Relaxed structures from a DFT study of gaseous YCl; name: yttrium monochloride

They can include metastable forms and fragments. An ion may have rearranged or come apart. Learned potentials proposed many of the starting structures.

The neutral form of YCl (1 Cl and 1 Y atoms, singlet), relaxed in ωB97X-D3(BJ):
2
pbc="F F F"
Y -0.162 -0.413 -1.106
Cl 0.162 0.413 1.106

The cation of YCl (1 Cl and 1 Y atoms, charge +1, doublet), relaxed in ωB97X-D3(BJ):
2
pbc="F F F"
Y -0.136 -0.416 -1.067
Cl 0.136 0.416 1.067

The anion of YCl (1 Cl and 1 Y atoms, charge -1, doublet), relaxed in ωB97X-D3(BJ):
2
pbc="F F F"
Y -0.155 -0.414 -1.187
Cl 0.155 0.414 1.187
